Relaxed point defects in HfTaC2 (P63/mmc)

Each is one defect in a periodic cell, named by the atoms that it adds and removes. Nearby atoms may have rearranged, and its site needn't be the most stable one. Unless it was free, the lattice is the bulk crystal's, which may come from another functional.

One C vacancy (C35Hf18Ta18), relaxed in r2SCAN:
71
Lattice="-9.5625 0 0 4.7812 -8.2814 0 0 0 10.6613" pbc="T T T"
Hf -1.603 -8.276 0.007
Hf 1.603 -8.276 0.007
Hf 0 -5.526 0.009
Hf -7.965 -2.758 0.009
Hf -4.781 -2.771 0.007
Hf -1.598 -2.758 0.009
C 0 -3.681 1.342
C -4.781 -0.92 1.348
C -1.606 -6.431 1.351
C 1.606 -6.431 1.351
C -6.378 -3.696 1.351
C -3.185 -3.696 1.351
C -7.983 -0.915 1.351
C -1.579 -0.915 1.351
Ta -1.603 -4.606 2.646
Ta 1.603 -4.606 2.646
Ta 0 -1.83 2.646
Ta 0 -7.378 2.652
Ta -6.36 -1.832 2.652
Ta -3.202 -1.832 2.652
Ta -3.127 -7.396 2.753
Ta 3.127 -7.396 2.753
Ta -4.781 -4.531 2.753
C -4.781 -6.441 3.804
C -1.603 -6.453 3.986
C 1.603 -6.453 3.986
C -6.36 -3.683 3.986
C -3.202 -3.683 3.986
C 0 -3.681 3.97
C -7.963 -0.907 3.986
C -4.781 -0.92 3.99
C -1.599 -0.907 3.986
Hf 0 -5.522 5.316
Hf -7.968 -2.76 5.316
Hf -1.595 -2.76 5.316
Hf -4.781 -2.746 5.345
Hf -6.363 -0.007 5.345
Hf -3.2 -0.007 5.345
Hf -3.179 -5.516 5.366
Hf 3.179 -5.516 5.366
Hf 0 -0.01 5.366
C -3.187 -7.362 6.69
C 0 -7.359 6.68
C 3.187 -7.362 6.69
C -4.781 -4.6 6.69
C -1.591 -4.599 6.688
C 1.591 -4.599 6.688
C -6.377 -1.841 6.68
C -3.186 -1.841 6.68
C 0 -1.843 6.688
Ta -1.592 -6.457 7.991
Ta 1.592 -6.457 7.991
Ta -4.781 -6.441 8.017
Ta -6.362 -3.672 7.991
Ta -3.2 -3.672 7.991
Ta 0 -3.681 7.976
Ta -7.955 -0.914 7.991
Ta -4.781 -0.92 7.995
Ta -1.608 -0.914 7.991
C -3.195 -7.357 9.324
C 0 -7.359 9.308
C 3.195 -7.357 9.324
C -4.781 -4.61 9.324
C -1.607 -4.609 9.31
C 1.607 -4.609 9.31
C -6.377 -1.841 9.308
C -3.185 -1.841 9.308
C 0 -1.825 9.31
Hf -3.133 -5.489 10.6
Hf 3.133 -5.489 10.6
Hf 0 -0.063 10.6
